Relaxed structures from a DFT study of F on N's site next to Li on Ga's site in GaN (P63mc)

They can include metastable forms and reference structures, such as a clean host or a free molecule. Learned potentials proposed many of the starting structures, and made any amorphous part.

A periodic cell (FGa149LiN149), relaxed in HSEsol:
300
Lattice="15.8109 0 0 -7.9054 13.6926 0 0 0 15.4283" pbc="T T T"
Ga 6.324 1.824 -0.001
Ga 9.486 1.824 -0.001
Ga -1.58 4.563 0.01
Ga 1.578 4.563 0.01
Ga 4.744 4.564 0.002
Ga 7.905 4.564 0
Ga 11.066 4.564 0.002
Ga -3.167 7.305 0.004
Ga -0.001 7.307 0.008
Ga 3.166 7.305 0.004
Ga 6.325 7.304 -0.001
Ga 9.485 7.304 -0.001
Ga -1.583 10.044 0.001
Ga 1.582 10.044 0.001
Ga -0.001 12.779 -0.001
N -0.001 1.828 1.933
N 3.165 1.826 1.939
N 6.325 1.826 1.939
N 9.485 1.826 1.939
N 12.644 1.826 1.939
N 4.745 4.566 1.94
N 7.905 4.564 1.94
N 11.065 4.565 1.94
N -3.164 7.304 1.943
N -0.001 7.304 1.946
N 3.163 7.304 1.943
N 6.324 7.302 1.939
N 9.486 7.302 1.939
N -4.744 10.04 1.937
N -1.582 10.041 1.941
N 1.581 10.041 1.941
N 4.743 10.04 1.937
N 7.905 10.038 1.935
N -6.324 12.775 1.934
N -3.162 12.778 1.936
N -0.001 12.779 1.939
N 3.161 12.778 1.936
N 6.323 12.775 1.934
N -1.583 4.566 1.952
N 1.581 4.566 1.952
Ga 1.581 0.909 2.556
Ga 4.744 0.91 2.568
Ga 7.905 0.912 2.57
Ga 11.065 0.91 2.568
Ga 14.229 0.909 2.556
Ga -0.001 3.645 2.57
Ga 3.167 3.648 2.567
Ga 6.325 3.649 2.57
Ga 9.484 3.649 2.57
Ga 12.643 3.648 2.567
Ga -1.584 6.394 2.571
Ga 1.582 6.394 2.571
Ga 4.745 6.39 2.572
Ga 7.905 6.39 2.571
Ga 11.064 6.39 2.572
Ga -3.165 9.131 2.571
Ga -0.001 9.133 2.573
Ga 3.163 9.131 2.571
Ga 6.325 9.13 2.569
Ga 9.485 9.13 2.569
Ga -4.745 11.867 2.567
Ga -1.583 11.869 2.571
Ga 1.581 11.869 2.571
Ga 4.743 11.867 2.567
Ga 7.905 11.866 2.564
N 1.584 0.908 4.497
N 4.744 0.911 4.506
N 7.905 0.912 4.509
N 11.065 0.911 4.506
N 14.225 0.908 4.497
N -0.001 3.649 4.531
N 3.168 3.651 4.508
N 6.325 3.65 4.51
N 9.485 3.65 4.51
N 12.642 3.651 4.508
N -1.583 6.396 4.515
N 1.582 6.396 4.515
N 4.743 6.39 4.512
N 7.905 6.39 4.51
N 11.066 6.39 4.512
N -3.163 9.13 4.511
N -0.001 9.13 4.513
N 3.162 9.13 4.511
N 6.324 9.128 4.508
N 9.486 9.128 4.508
N -4.742 11.866 4.505
N -1.582 11.867 4.51
N 1.58 11.867 4.51
N 4.74 11.866 4.505
N 7.905 11.864 4.501
Ga -0.001 1.794 5.121
Ga 3.162 1.818 5.138
Ga 6.323 1.822 5.142
Ga 9.486 1.822 5.142
Ga 12.647 1.818 5.138
Ga -1.6 4.571 5.113
Ga 1.599 4.571 5.113
Ga 4.749 4.564 5.141
Ga 7.905 4.564 5.141
Ga 11.061 4.564 5.141
Ga -3.169 7.309 5.142
Ga -0.001 7.309 5.141
Ga 3.168 7.309 5.142
Ga 6.326 7.305 5.142
Ga 9.484 7.305 5.142
Ga -4.747 10.044 5.142
Ga -1.583 10.045 5.143
Ga 1.582 10.045 5.143
Ga 4.745 10.044 5.142
Ga 7.905 10.044 5.141
Ga -6.325 12.774 5.139
Ga -3.165 12.779 5.143
Ga -0.001 12.78 5.143
Ga 3.163 12.779 5.143
Ga 6.324 12.774 5.139
N -0.001 1.809 7.078
N 3.164 1.827 7.068
N 6.324 1.825 7.079
N 9.486 1.825 7.079
N 12.646 1.827 7.068
N -1.589 4.569 7.086
N 1.588 4.569 7.086
N 4.743 4.565 7.083
N 7.905 4.565 7.08
N 11.067 4.565 7.083
N -3.163 7.302 7.084
N -0.001 7.303 7.086
N 3.162 7.302 7.084
N 6.323 7.302 7.082
N 9.486 7.302 7.082
N -4.745 10.04 7.079
N -1.582 10.041 7.082
N 1.581 10.041 7.082
N 4.743 10.04 7.079
N 7.905 10.039 7.079
N -6.327 12.775 7.066
N -3.165 12.78 7.081
N -0.001 12.779 7.081
N 3.164 12.78 7.081
N 6.326 12.775 7.066
Ga -0.001 3.635 7.462
Ga 4.74 0.912 7.72
Ga 7.905 0.912 7.715
Ga 11.07 0.912 7.72
Ga 3.175 3.634 7.704
Ga 6.327 3.647 7.71
Ga 9.482 3.647 7.71
Ga 12.635 3.634 7.704
Ga -1.584 6.402 7.707
Ga 1.583 6.402 7.707
Ga 4.747 6.39 7.714
Ga 7.905 6.39 7.713
Ga 11.063 6.39 7.714
Ga -3.167 9.135 7.712
Ga -0.001 9.137 7.715
Ga 3.165 9.135 7.712
Ga 6.326 9.132 7.714
Ga 9.484 9.132 7.714
Ga -4.752 11.871 7.719
Ga -1.585 11.871 7.715
Ga 1.583 11.871 7.715
Ga 4.75 11.871 7.719
Ga 7.905 11.871 7.716
Ga 1.593 0.898 7.756
Ga 14.216 0.898 7.756
N 1.645 0.885 9.628
N 14.165 0.885 9.628
N 3.163 3.644 9.646
N 6.329 3.648 9.65
N 9.481 3.648 9.65
N 12.646 3.644 9.646
F -0.001 3.815 9.603
N 7.905 11.863 9.649
N 4.761 0.918 9.654
N 7.905 0.912 9.652
N 11.048 0.918 9.654
N -1.578 6.395 9.652
N 1.576 6.395 9.652
N 4.74 6.386 9.656
N 7.905 6.387 9.653
N 11.069 6.386 9.656
N -3.16 9.129 9.651
N -0.001 9.126 9.655
N 3.159 9.129 9.651
N 6.324 9.124 9.653
N 9.486 9.124 9.653
N -4.739 11.852 9.653
N -1.58 11.867 9.653
N 1.579 11.867 9.653
N 4.737 11.852 9.653
Li -0.001 1.66 10.331
Ga 3.138 1.788 10.288
Ga 6.327 1.819 10.289
Ga 9.483 1.819 10.289
Ga 12.672 1.788 10.288
Ga 4.767 4.559 10.288
Ga 7.905 4.564 10.286
Ga 11.043 4.559 10.288
Ga -3.18 7.326 10.29
Ga -0.001 7.316 10.301
Ga 3.179 7.326 10.29
Ga 6.328 7.305 10.286
Ga 9.482 7.305 10.286
Ga -4.749 10.046 10.286
Ga -1.583 10.048 10.287
Ga 1.582 10.048 10.287
Ga 4.747 10.046 10.286
Ga 7.905 10.052 10.283
Ga -6.329 12.812 10.274
Ga -3.17 12.782 10.279
Ga -0.001 12.781 10.285
Ga 3.169 12.782 10.279
Ga 6.327 12.812 10.274
Ga -1.758 4.657 10.357
Ga 1.756 4.657 10.357
N 3.168 1.825 12.23
N 6.326 1.826 12.228
N 9.483 1.826 12.228
N 12.641 1.825 12.23
N -1.579 4.569 12.228
N 1.578 4.569 12.228
N 4.739 4.563 12.225
N 7.905 4.564 12.225
N 11.07 4.563 12.225
N -3.16 7.301 12.226
N -0.001 7.304 12.232
N 3.158 7.301 12.226
N 6.323 7.3 12.225
N 9.487 7.3 12.225
N -4.742 10.037 12.225
N -1.582 10.04 12.225
N 1.58 10.04 12.225
N 4.741 10.037 12.225
N 7.905 10.038 12.223
N -6.323 12.777 12.223
N -3.162 12.778 12.222
N -0.001 12.779 12.224
N 3.16 12.778 12.222
N 6.322 12.777 12.223
N -0.001 1.835 12.287
Ga 1.552 0.926 12.835
Ga 14.258 0.926 12.835
Ga 7.905 11.875 12.846
Ga 4.74 0.91 12.855
Ga 7.905 0.911 12.858
Ga 11.07 0.91 12.855
Ga -0.001 3.606 12.858
Ga 3.17 3.631 12.87
Ga 6.325 3.647 12.859
Ga 9.484 3.647 12.859
Ga 12.64 3.631 12.87
Ga -1.58 6.401 12.878
Ga 1.579 6.401 12.878
Ga 4.744 6.389 12.859
Ga 7.905 6.39 12.858
Ga 11.065 6.389 12.859
Ga -3.165 9.133 12.86
Ga -0.001 9.137 12.862
Ga 3.164 9.133 12.86
Ga 6.325 9.131 12.855
Ga 9.484 9.131 12.855
Ga -4.751 11.872 12.85
Ga -1.584 11.87 12.855
Ga 1.583 11.87 12.855
Ga 4.749 11.872 12.85
N 1.59 0.908 14.803
N 4.746 0.912 14.796
N 7.905 0.912 14.797
N 11.063 0.912 14.796
N 14.22 0.908 14.803
N -0.001 3.669 14.808
N 3.16 3.654 14.803
N 6.324 3.652 14.797
N 9.486 3.652 14.797
N 12.65 3.654 14.803
N -1.583 6.392 14.806
N 1.581 6.392 14.806
N 4.742 6.39 14.797
N 7.905 6.389 14.796
N 11.067 6.39 14.797
N -3.162 9.127 14.798
N -0.001 9.128 14.799
N 3.16 9.127 14.798
N 6.323 9.126 14.795
N 9.486 9.126 14.795
N -4.741 11.864 14.793
N -1.581 11.866 14.795
N 1.579 11.866 14.795
N 4.74 11.864 14.793
N 7.905 11.865 14.792
Ga -0.001 1.822 15.403
Ga 3.16 1.818 15.425
Ga 12.65 1.818 15.425
Ga -4.746 10.043 15.425
Ga 4.744 10.043 15.425
Ga 7.905 10.044 15.423
Ga -6.325 12.78 15.419
Ga -3.164 12.779 15.424
Ga 3.163 12.779 15.424
Ga 6.323 12.78 15.419
